Relaxed surfaces of BeSiTi2Ru4 (I41/amd)

Miller indices refer to the conventional cell with roughly a = 5.9 Å, c = 11.9 Å. A slab's termination, or an adsorbate's site, needn't be the most stable one. Unless it was free, the lattice is the bulk crystal's, which may come from another functional.

A (110) slab (6 Be, 24 Ru, 6 Si and 12 Ti atoms), relaxed in r2SCAN:
48
Lattice="7.2654 0 0 -2.4379 6.8442 0 0 0 25.1811" pbc="T T F"
Si 0 0 7.43
Ru 2.34 0.922 7.382
Ti 4.86 1.651 7.403
Ru 0.052 2.524 7.395
Ru 4.775 4.32 7.395
Ti -0.033 5.193 7.403
Ru 2.488 5.923 7.382
Be 2.414 3.422 7.576
Be 3.633 0 9.407
Ru 6.03 0.859 9.445
Ru 3.646 2.542 9.426
Si -1.219 3.422 9.422
Ru 1.181 4.302 9.426
Ru -1.202 5.985 9.445
Ti 1.208 1.707 9.47
Ti 3.62 5.137 9.47
Ru 2.419 0.853 11.529
Ru -0.008 2.566 11.531
Ru 4.835 4.279 11.531
Ru 2.408 5.991 11.529
Be 0 0 11.581
Ti 4.842 1.713 11.565
Si 2.414 3.422 11.563
Ti -0.015 5.131 11.565
Si 3.633 0 13.618
Ti 1.204 1.709 13.616
Be -1.219 3.422 13.6
Ti 3.623 5.135 13.616
Ru 6.054 0.857 13.65
Ru 3.627 2.569 13.652
Ru 1.201 4.275 13.652
Ru -1.227 5.988 13.65
Ti 4.839 1.715 15.711
Ru 0.017 2.563 15.736
Ru 4.811 4.281 15.736
Ti -0.011 5.129 15.711
Si 0 0 15.76
Ru 2.4 0.88 15.755
Be 2.414 3.422 15.774
Ru 2.427 5.964 15.755
Be 3.633 0 17.605
Ru 5.994 0.898 17.786
Ti 1.186 1.771 17.778
Ru 3.707 2.501 17.799
Si -1.219 3.422 17.751
Ru 1.121 4.344 17.799
Ti 3.641 5.073 17.778
Ru -1.167 5.946 17.786

A (102) slab (10 Be, 40 Ru, 10 Si and 20 Ti atoms), relaxed in r2SCAN:
80
Lattice="5.9223 0 0 0 16.7717 0 0 0 23.0977" pbc="T T F"
Si 0 0.052 7.403
Ru 1.428 2.109 7.384
Ru 4.495 2.109 7.384
Si 0 4.163 7.418
Ti 2.961 4.22 7.398
Ru 1.396 6.304 7.413
Ru 4.526 6.304 7.413
Ti 2.961 8.446 7.41
Ru 1.367 10.509 7.409
Ru 4.556 10.509 7.409
Ti 2.961 12.598 7.399
Ru 1.383 14.688 7.384
Ru 4.539 14.688 7.384
Ti 2.961 16.715 7.39
Be 0 8.382 7.605
Be 0 12.625 7.593
Ru 1.509 0.012 9.434
Ru 4.414 0.012 9.434
Be 2.961 2.106 9.413
Ru 1.505 4.198 9.444
Ru 4.418 4.198 9.444
Si 2.961 6.309 9.433
Ru 1.502 8.409 9.443
Ru 4.42 8.409 9.443
Si 2.961 10.509 9.434
Ru 1.507 12.612 9.44
Ru 4.415 12.612 9.44
Be 2.961 14.694 9.418
Ti 0 2.103 9.462
Ti 0 6.284 9.49
Ti 0 10.51 9.487
Ti 0 14.714 9.467
Si 0 0.014 11.547
Ti 2.961 0.014 11.536
Ru 1.483 2.11 11.545
Ru 4.439 2.11 11.545
Be 0 4.212 11.55
Ti 2.961 4.204 11.541
Ru 1.486 6.31 11.549
Ru 4.436 6.31 11.549
Be 0 8.408 11.548
Ru 1.487 14.696 11.549
Ru 4.435 14.696 11.549
Ti 2.961 8.417 11.557
Ru 1.483 10.511 11.552
Ru 4.439 10.511 11.552
Si 0 12.606 11.551
Ti 2.961 12.606 11.562
Ti 0 2.11 13.611
Ti 0 6.337 13.608
Ti 0 10.518 13.635
Ti 0 14.678 13.63
Ru 1.507 0.009 13.658
Ru 4.415 0.009 13.658
Si 2.961 2.112 13.664
Ru 1.502 4.211 13.655
Ru 4.42 4.211 13.655
Si 2.961 6.312 13.665
Ru 1.505 8.423 13.654
Ru 4.418 8.423 13.654
Be 2.961 10.514 13.685
Ru 1.509 12.609 13.664
Ru 4.414 12.609 13.664
Be 2.961 14.698 13.68
Be 0 4.238 15.493
Be 0 16.767 15.505
Ti 2.961 0.022 15.698
Ru 1.367 2.112 15.688
Ru 4.556 2.112 15.688
Ti 2.961 4.175 15.688
Ru 1.396 6.316 15.685
Ru 4.526 6.316 15.685
Ti 2.961 8.4 15.7
Si 0 8.458 15.679
Ru 1.428 10.512 15.713
Ru 4.495 10.512 15.713
Si 0 12.568 15.694
Ti 2.961 12.678 15.708
Ru 1.383 14.704 15.713
Ru 4.539 14.704 15.713

A (101) slab (8 Be, 32 Ru, 8 Si and 16 Ti atoms), relaxed in r2SCAN:
64
Lattice="5.9223 0 0 0 13.2691 0 0 0 25.2994" pbc="T T F"
Ru 1.44 11.279 7.574
Ru 4.482 11.279 7.574
Ti 0 2.496 8.1
Ti 2.961 9.368 8.071
Be 2.961 2.426 8.343
Be 0 9.439 8.258
Ru 1.535 0.616 8.656
Ru 4.387 0.616 8.656
Ru 1.383 7.317 8.737
Ru 4.54 7.317 8.737
Ti 2.961 5.395 9.26
Si 0 5.305 9.4
Ti 0 11.902 9.429
Si 2.961 11.885 9.409
Ru 1.474 3.337 9.88
Ru 4.448 3.337 9.88
Ru 1.496 9.911 10.054
Ru 4.426 9.911 10.054
Si 0 1.321 10.62
Ti 2.961 1.311 10.677
Ti 0 7.945 10.744
Si 2.961 7.93 10.678
Ru 1.51 5.95 11.303
Ru 4.412 5.95 11.303
Ru 1.479 12.605 11.339
Ru 4.443 12.605 11.339
Ti 0 4.008 11.975
Be 2.961 4.007 11.981
Be 0 10.6 12.037
Ti 2.961 10.607 12.016
Ru 1.481 2.023 12.598
Ru 4.441 2.023 12.598
Ru 1.48 8.616 12.701
Ru 4.443 8.616 12.701
Ti 0 0.032 13.284
Be 2.961 0.039 13.263
Be 0 6.632 13.318
Ti 2.961 6.631 13.324
Ru 1.451 4.689 13.996
Ru 4.471 4.689 13.996
Ru 1.482 11.303 13.96
Ru 4.44 11.303 13.96
Si 0 2.709 14.622
Ti 2.961 2.694 14.555
Ti 0 9.328 14.622
Si 2.961 9.318 14.679
Ru 1.465 0.728 15.246
Ru 4.457 0.728 15.246
Ru 1.487 7.302 15.419
Ru 4.435 7.302 15.419
Si 2.961 5.334 15.899
Si 0 12.023 15.891
Ti 2.961 12.006 15.871
Ti 0 5.244 16.04
Ru 1.578 3.322 16.562
Ru 4.344 3.322 16.562
Ru 1.426 10.023 16.643
Ru 4.497 10.023 16.643
Be 2.961 1.2 17.041
Be 0 8.213 16.956
Ti 0 1.271 17.228
Ti 2.961 8.143 17.2
Ru 1.521 12.629 17.726
Ru 4.401 12.629 17.726

A (103) slab (8 Be, 32 Ru, 8 Si and 16 Ti atoms), relaxed in r2SCAN with the first 24 atoms held:
64
Lattice="5.9223 0 0 -2.9612 10.6848 0 0 0 27.4556" pbc="T T F"
Ru -1.481 8.647 11.468
Ru 1.481 8.647 11.468
Ti 0 0.022 11.871
Si 2.961 0.025 11.875
Ru 1.472 2.08 12.286
Ru 4.45 2.08 12.286
Ti 0 4.139 12.701
Si 2.961 4.136 12.697
Ru -1.481 6.199 13.104
Ru 1.481 6.199 13.104
Ti 0 8.25 13.524
Be 2.961 8.247 13.52
Ru -1.489 10.303 13.932
Ru 1.489 10.303 13.932
Be 0 1.674 14.343
Ti 2.961 1.672 14.339
Ru 1.481 3.723 14.759
Ru 4.442 3.723 14.759
Si 0 5.785 15.166
Ti 2.961 5.783 15.162
Ru -1.489 7.841 15.577
Ru 1.489 7.841 15.577
Si 0 9.897 15.988
Ti 2.961 9.899 15.992
Ru -1.466 9.496 7.545
Ru 1.466 9.496 7.545
Ti 0 0.815 7.82
Be 2.961 0.714 8.006
Ru 1.575 2.899 8.211
Ru 4.347 2.899 8.211
Ti 0 4.919 8.6
Si 2.961 4.976 8.653
Ru -1.56 7.023 8.922
Ru 1.56 7.023 8.922
Ti 0 9.047 9.452
Si 2.961 9.085 9.452
Ru 1.467 0.465 9.829
Ru 4.455 0.465 9.829
Be 0 2.499 10.198
Ti 2.961 2.51 10.256
Ru 1.451 4.552 10.612
Ru 4.471 4.552 10.612
Be 0 6.606 10.982
Ti 2.961 6.587 11.036
Ru 1.509 1.251 16.444
Ru 4.414 1.251 16.444
Ti 0 3.317 16.773
Be 2.961 3.288 16.845
Ru 1.51 5.355 17.23
Ru 4.412 5.355 17.23
Ti 0 7.373 17.564
Be 2.961 7.415 17.658
Ru -1.487 9.492 18.127
Ru 1.487 9.492 18.127
Si 0 0.854 18.409
Ti 2.961 0.893 18.501
Ru 1.403 2.918 18.841
Ru 4.52 2.918 18.841
Si 0 4.944 19.236
Ti 2.961 4.909 19.232
Ru -1.429 6.997 19.624
Ru 1.429 6.997 19.624
Be 0 8.813 19.775
Ti 2.961 8.879 20.004

A (105) slab (10 Be, 40 Ru, 10 Si and 20 Ti atoms), relaxed in r2SCAN with the first 32 atoms held:
80
Lattice="5.9223 0 0 -2.9612 15.9518 0 0 0 25.4467" pbc="T T F"
Si 0 7.707 10.661
Ti 2.961 7.708 10.665
Ru 1.489 3.031 10.936
Ru 4.433 3.031 10.936
Ti 0 14.307 11.207
Si 2.961 14.308 11.212
Ru -1.481 9.641 11.484
Ru 1.481 9.641 11.484
Ti 0 4.956 11.758
Be 2.961 4.958 11.763
Ru 1.489 0.283 12.038
Ru 4.433 0.283 12.038
Be 0 11.56 12.314
Ti 2.961 11.562 12.318
Ru 1.481 6.877 12.592
Ru 4.442 6.877 12.592
Si 0 2.21 12.865
Ti 2.961 2.211 12.869
Ru -1.472 13.486 13.14
Ru 1.472 13.486 13.14
Ti 0 8.81 13.412
Si 2.961 8.811 13.416
Ru 1.481 4.144 13.688
Ru 4.442 4.144 13.688
Be 0 15.413 13.967
Ti 2.961 15.411 13.963
Ru -1.472 10.738 14.242
Ru 1.472 10.738 14.242
Be 0 6.063 14.518
Ti 2.961 6.065 14.522
Ru 1.481 1.38 14.797
Ru 4.442 1.38 14.797
Ti 2.961 0.109 7.506
Be 0 0.115 7.731
Ru -1.472 11.198 7.823
Ru 1.472 11.198 7.823
Ti 0 6.873 8.02
Ru 1.406 1.91 8.241
Ru 4.516 1.91 8.241
Be 2.961 6.803 8.261
Ti 2.961 13.067 8.385
Si 0 13.135 8.509
Ru -1.576 8.613 8.727
Ru 1.576 8.613 8.727
Ti 2.961 3.801 9.005
Si 0 3.864 9.079
Ru -1.471 15.098 9.199
Ru 1.471 15.098 9.199
Ti 0 10.474 9.636
Ru 1.47 5.79 9.728
Ru 4.452 5.79 9.728
Be 2.961 10.563 9.667
Be 2.961 1.1 10.078
Ti 0 1.105 10.181
Ru -1.502 12.406 10.375
Ru 1.502 12.406 10.375
Ti 0 12.671 15.038
Si 2.961 12.641 15.075
Ru -1.457 7.959 15.322
Ru 1.457 7.959 15.322
Si 2.961 3.295 15.567
Ti 0 3.378 15.573
Ru -1.505 14.61 15.981
Ru 1.505 14.61 15.981
Be 0 9.824 16.063
Ti 2.961 9.873 16.117
Be 0 0.686 16.527
Ru 1.584 5.221 16.502
Ru 4.338 5.221 16.502
Ti 2.961 0.689 16.764
Ru -1.406 11.777 17.002
Ru 1.406 11.777 17.002
Ti 0 7.177 17.22
Si 2.961 7.229 17.201
Ru 1.445 2.562 17.361
Ru 4.478 2.562 17.361
Si 0 13.65 17.608
Ti 2.961 13.599 17.695
Ru -1.45 9.121 17.881
Ru 1.45 9.121 17.881

A (211) slab (8 Be, 32 Ru, 8 Si and 16 Ti atoms), relaxed in r2SCAN:
64
Lattice="7.2654 0 0 0.0241 11.0875 0 0 0 25.0254" pbc="T T F"
Ru 0.48 3.928 7.705
Ti 1.219 10.447 7.849
Be 4.795 4.841 8.034
Ru 5.978 0.07 8.079
Ru 2.405 5.49 8.183
Ti 7.256 6.392 8.337
Si 3.625 0.846 8.438
Ru 1.274 1.694 8.645
Ru 4.801 7.068 8.664
Ti 5.984 2.375 8.947
Si 2.42 7.866 9.012
Ru 3.588 3.186 9.214
Ru 0.039 8.754 9.238
Ti 4.828 9.513 9.519
Be 1.233 4.026 9.824
Ru 6.103 4.778 9.921
Ru 2.42 10.279 9.888
Be 7.234 0.056 10.222
Ti 3.652 5.574 10.323
Ru 4.841 0.795 10.579
Ru 1.183 6.365 10.584
Ti 2.413 1.578 10.9
Si 6.042 7.149 10.915
Ru 7.238 2.38 11.186
Ru 3.637 7.938 11.226
Si 4.841 3.178 11.537
Ti 1.214 8.698 11.555
Ru 6.054 9.509 11.81
Ru 2.435 3.96 11.89
Ti 0.01 4.758 12.207
Be 3.669 10.297 12.205
Ru 1.212 0.005 12.489
Ru 4.858 5.541 12.536
Ti 6.061 0.788 12.818
Be 2.426 6.337 12.821
Ru 3.636 1.587 13.136
Ru 0.04 7.124 13.216
Si 1.23 2.368 13.488
Ti 4.881 7.936 13.471
Ru 6.098 3.166 13.839
Ru 2.457 8.696 13.799
Ti 3.658 3.969 14.125
Si 0.052 9.484 14.11
Ru 1.23 4.751 14.447
Ru 4.912 10.269 14.442
Ti 2.442 11.06 14.702
Be 6.102 5.491 14.803
Ru 7.233 0.768 15.104
Ru 3.675 6.355 15.137
Be 4.838 1.52 15.202
Ti 1.267 7.12 15.507
Ru 2.483 2.36 15.812
Ru 6.056 7.88 15.787
Si 3.674 8.768 16.013
Ti 0.087 3.171 16.079
Ru 4.796 3.852 16.381
Ru 1.294 9.566 16.362
Si 2.445 4.7 16.588
Ti 6.104 10.242 16.688
Ru 3.665 0.056 16.842
Ru 0.093 5.476 16.946
Be 1.276 0.706 16.991
Ti 4.875 6.187 17.176
Ru 5.591 1.619 17.321

A (114) slab (10 Be, 40 Ru, 10 Si and 20 Ti atoms), relaxed in r2SCAN:
80
Lattice="8.3754 0 0 4.1877 10.2663 0 0 0 25.6055" pbc="T T F"
Ru 10.449 7.807 7.441
Si 6.28 0.034 7.535
Ru 2.129 2.511 7.513
Ru 6.254 2.54 7.485
Ti 2.139 5.05 7.482
Ti 6.245 5.127 7.488
Ru 6.299 7.715 7.475
Be 2.095 0.051 7.733
Ru 8.393 0.948 8.463
Ru 4.172 0.984 8.505
Si 8.358 3.434 8.542
Ru 4.166 5.984 8.535
Ru 8.404 5.966 8.511
Ti 4.166 8.595 8.544
Ti 8.395 8.631 8.549
Be 4.207 3.45 8.669
Ti 2.079 1.75 9.843
Ti 6.294 1.75 9.819
Ru 2.11 4.321 9.752
Ru 6.269 4.337 9.753
Si 6.292 6.91 9.802
Be 10.464 6.915 9.775
Ru 10.472 9.442 9.802
Ru 6.282 9.454 9.797
Ru 4.187 7.736 10.929
Ru 8.382 7.731 10.93
Si 4.187 0.037 10.989
Be 8.376 0.037 10.966
Ru 4.191 2.6 10.998
Ru 8.37 2.601 10.981
Ti 4.185 5.16 10.998
Ti 8.381 5.154 10.991
Ru 2.087 0.879 12.216
Ru 6.287 0.891 12.205
Si 2.094 3.448 12.243
Be 6.281 3.447 12.236
Ru 6.287 6.009 12.192
Ru 10.464 6.017 12.18
Ti 6.283 8.578 12.192
Ti 10.471 8.585 12.196
Ti 4.186 1.723 13.409
Ti 8.374 1.731 13.414
Ru 4.193 4.291 13.426
Ru 8.37 4.3 13.413
Si 4.188 6.861 13.363
Be 8.375 6.862 13.37
Ru 4.195 9.43 13.389
Ru 8.37 9.418 13.401
Be 2.094 0.006 14.64
Si 6.282 0.006 14.616
Ti 10.472 5.148 14.607
Ti 6.276 5.155 14.614
Ru 6.287 7.708 14.625
Ru 10.466 7.709 14.608
Ru 2.095 2.573 14.677
Ru 6.275 2.578 14.676
Ru 4.185 0.867 15.803
Ru 8.375 0.855 15.809
Be 4.193 3.394 15.831
Si 8.365 3.399 15.803
Ti 4.203 8.559 15.763
Ti 8.363 8.558 15.787
Ru 4.172 5.988 15.854
Ru 8.388 5.972 15.853
Be 10.45 6.859 16.937
Ti 2.115 1.713 17.061
Ti 6.262 1.678 17.057
Ru 2.116 4.325 17.07
Ru 6.253 4.343 17.095
Si 6.299 6.875 17.064
Ru 10.485 9.325 17.1
Ru 6.264 9.361 17.143
Be 4.186 10.258 17.872
Si 4.19 0.009 18.071
Ru 8.358 2.594 18.131
Ti 8.412 5.182 18.117
Ti 4.143 5.259 18.124
Ru 4.152 7.797 18.093
Ru 8.403 7.769 18.12
Ru 4.208 2.502 18.165

A (212) slab (18 Be, 72 Ru, 18 Si and 36 Ti atoms), relaxed in r2SCAN:
144
Lattice="13.2427 0 0 2.6485 13.0021 0 0 0 24.3888" pbc="T T F"
Ti 10.548 0.544 7.466
Si 3.979 0.553 7.538
Ru 5.914 2.132 7.48
Ru 12.588 2.157 7.474
Ti 7.969 3.794 7.478
Ru 3.281 5.383 7.487
Ru 9.958 5.414 7.45
Ti 5.263 6.962 7.495
Ru 13.849 8.616 7.507
Ru 7.348 8.722 7.459
Ti 2.543 10.222 7.476
Si 9.286 10.285 7.543
Ru 11.214 11.85 7.509
Ru 4.684 11.961 7.483
Be 1.349 3.823 7.732
Be 11.958 7.039 7.741
Ru 9.907 2.702 8.542
Ru 3.355 2.764 8.47
Ru 7.285 5.941 8.542
Ru 13.959 5.99 8.501
Ru 4.617 9.174 8.513
Ru 11.354 9.254 8.491
Ti 6.695 10.884 8.543
Ru 15.197 12.434 8.512
Ru 8.701 12.526 8.466
Ti 1.369 1.105 8.568
Be 7.943 1.085 8.626
Si 5.313 4.305 8.557
Ti 11.92 4.333 8.573
Si 2.648 7.572 8.572
Ti 9.294 7.609 8.55
Be 13.242 10.84 8.655
Ru 9.949 0.014 9.729
Ru 7.323 3.253 9.735
Ru 3.33 0.017 9.814
Ti 5.312 1.626 9.808
Si 11.951 1.638 9.808
Ru 0.67 3.262 9.802
Ti 2.671 4.876 9.842
Be 9.303 4.896 9.798
Ru 4.668 6.51 9.759
Ru 11.264 6.486 9.801
Ti 13.26 8.127 9.842
Be 6.665 8.163 9.778
Ru 8.625 9.743 9.813
Ru 1.996 9.774 9.751
Si 4.016 11.398 9.787
Ti 10.599 11.381 9.813
Ru 0.676 0.541 10.947
Ru 8.626 7.048 10.942
Ru 5.979 10.3 10.93
Ru 7.289 0.536 10.991
Be 2.662 2.176 10.975
Ti 9.278 2.16 10.979
Ru 4.643 3.791 10.981
Ru 11.267 3.79 10.96
Ti 6.633 5.409 10.972
Si 13.257 5.419 10.993
Ru 2 7.044 10.988
Ti 3.986 8.67 10.967
Si 10.614 8.668 10.989
Ru 12.587 10.289 10.997
Be 7.965 11.926 10.975
Ti 14.573 11.921 10.973
Ru 4.639 1.079 12.207
Ru 11.252 1.066 12.182
Si 6.624 2.7 12.192
Ti 13.238 2.698 12.197
Ru 1.991 4.326 12.22
Ru 8.611 4.324 12.168
Be 3.974 5.946 12.196
Ti 10.588 5.948 12.197
Ru 5.961 7.575 12.16
Ru 12.579 7.571 12.229
Ti 7.952 9.199 12.191
Be 14.565 9.2 12.193
Ru 3.306 10.821 12.169
Ru 9.929 10.823 12.22
Ti 5.302 12.449 12.192
Si 11.916 12.447 12.196
Ru 1.972 1.604 13.442
Ru 8.603 1.609 13.398
Ti 3.966 3.226 13.416
Be 10.574 3.221 13.413
Ru 5.953 4.857 13.392
Si 7.925 6.479 13.4
Ti 14.554 6.477 13.422
Ru 3.297 8.103 13.401
Ru 9.914 8.099 13.447
Si 5.282 9.727 13.396
Ti 11.907 9.737 13.417
Ru 7.273 11.356 13.428
Ru 13.896 11.356 13.408
Ti 9.262 12.987 13.41
Be 15.878 12.97 13.414
Ru 12.561 4.847 13.459
Ti 5.28 7.02 14.547
Ti 2.626 10.271 14.547
Si 3.94 0.507 14.581
Ti 10.579 0.519 14.581
Ru 12.562 2.127 14.574
Si 1.281 3.748 14.602
Ti 7.941 3.765 14.576
Ru 3.301 5.372 14.638
Ru 9.915 5.404 14.576
Be 11.875 6.984 14.611
Ru 13.872 8.636 14.63
Ru 7.276 8.66 14.588
Be 9.237 10.251 14.59
Ru 4.627 11.885 14.587
Ru 5.942 2.13 14.66
Ru 11.217 11.894 14.654
Be 5.298 4.307 15.734
Ti 1.279 1.04 15.821
Be 7.948 1.059 15.763
Ti 11.844 4.262 15.845
Ti 9.246 7.538 15.839
Si 2.649 7.574 15.817
Ru 11.255 9.206 15.847
Ti 6.619 10.814 15.816
Si 13.227 10.841 15.832
Ru 8.633 12.445 15.847
Ru 9.839 2.62 15.923
Ru 3.342 2.712 15.877
Ru 7.186 5.892 15.898
Ru 13.923 5.972 15.876
Ru 4.581 9.156 15.888
Ru 15.185 12.383 15.919
Be 6.582 8.108 16.648
Be 3.948 11.323 16.656
Si 9.253 4.862 16.846
Ru 9.978 0.012 16.909
Ti 5.343 1.6 16.922
Si 11.912 1.591 16.851
Ru 13.856 3.185 16.906
Ru 7.326 3.297 16.88
Ti 2.754 4.925 16.913
Ru 11.192 6.424 16.93
Ru 4.69 6.531 16.881
Ti 13.277 8.184 16.894
Ru 8.582 9.732 16.939
Ru 2.016 9.764 16.902
Ti 10.57 11.352 16.91
Ru 5.952 12.99 16.915
